Relaxed structures: GaAs0.5625Sb0.4375/GaAs0.1875Sb0.8125 on InP(001)

Each layer is strained to the substrate's lattice, and an alloy is one quasirandom cell.

A superlattice of the two layers (As20Ga48Sb28), relaxed in r2SCAN:
96
Lattice="8.3226 0 0 0 8.3226 0 0 0 35.8848" pbc="T T T"
Ga 0.078 0.114 0.695
Ga 0.025 4.052 0.756
Ga 4.066 8.322 0.825
Ga 4.149 4.154 0.874
As 2.033 0.033 2.199
Sb 6.274 0.02 2.235
As 2.049 4.127 2.203
As 6.282 4.116 2.214
Ga 1.982 6.237 3.526
Ga 2.069 2.085 3.623
Ga 6.248 2.162 3.747
Ga 6.362 6.133 3.652
As 0.046 2.098 5.063
As 4.109 2.101 5.059
As 0.06 6.222 5.059
Sb 4.125 6.225 5.059
Ga 0.085 0.005 6.43
Ga 4.063 0.111 6.519
Ga 4.047 4.053 6.545
Ga 0.105 4.156 6.45
As 2.046 0.033 7.95
Sb 6.265 0.039 7.967
As 2.045 4.129 7.955
Sb 6.267 4.126 7.97
Ga 2.074 6.227 9.289
Ga 1.99 2.099 9.396
Ga 6.237 6.246 9.481
Ga 6.365 2.081 9.594
As 0.071 2.105 10.97
Sb 4.122 2.097 10.97
Sb 0.052 6.231 10.958
Sb 4.1 6.222 10.966
Ga 0.118 0.108 12.399
Ga 4.026 0 12.507
Ga 0.028 4.067 12.49
Ga 4.147 4.156 12.591
As 2.037 0.03 13.942
Sb 6.267 0.022 13.875
As 2.053 4.134 13.935
As 6.278 4.127 13.932
Ga 1.984 6.233 15.27
Ga 6.354 6.17 15.335
Ga 2.071 2.092 15.357
Ga 6.244 2.137 15.424
As 0.021 2.087 16.768
As 4.134 2.082 16.769
As 0.03 6.241 16.769
Sb 4.145 6.237 16.784
Ga 0.013 4.159 18.126
Ga 0.074 0.011 18.165
Ga 4.151 4.042 18.236
Ga 4.069 0.114 18.263
As 2.038 0.049 19.692
Sb 6.268 0.04 19.714
Sb 2.044 4.132 19.746
Sb 6.279 4.119 19.761
Ga 2.077 6.357 21.131
Ga 1.971 1.986 21.26
Ga 6.24 6.267 21.25
Ga 6.368 2.047 21.381
As 0.046 2.029 22.824
Sb 4.133 2.041 22.781
Sb 0.036 6.272 22.768
Sb 4.12 6.288 22.771
Ga 0.025 4.07 24.224
Ga 0.085 0.067 24.338
Ga 4.146 4.164 24.294
Ga 4.062 0.005 24.412
As 2.06 0.013 25.846
Sb 6.261 4.15 25.849
Sb 2.068 4.151 25.85
Sb 6.251 0.013 25.852
Ga 2.079 1.982 27.333
Ga 2.068 6.342 27.317
Ga 6.24 2.062 27.445
Ga 6.255 6.263 27.427
Sb 0.035 2.036 28.965
Sb 4.123 2.034 28.965
Sb 0.037 6.29 28.966
Sb 4.127 6.285 28.966
Ga 4.144 4.148 30.484
Ga 0.016 4.163 30.465
Ga 0.094 0.002 30.619
Ga 4.065 0.013 30.632
Sb 2.068 4.149 32.05
As 2.068 0.02 32.112
Sb 6.253 0.014 32.109
Sb 6.255 4.141 32.051
Ga 2.077 6.311 33.524
Ga 2.015 2.023 33.601
Ga 6.24 6.228 33.626
Ga 6.34 2.087 33.7
As 0.044 2.089 35.111
Sb 0.029 6.237 35.144
Sb 4.147 2.083 35.156
Sb 4.128 6.233 35.156
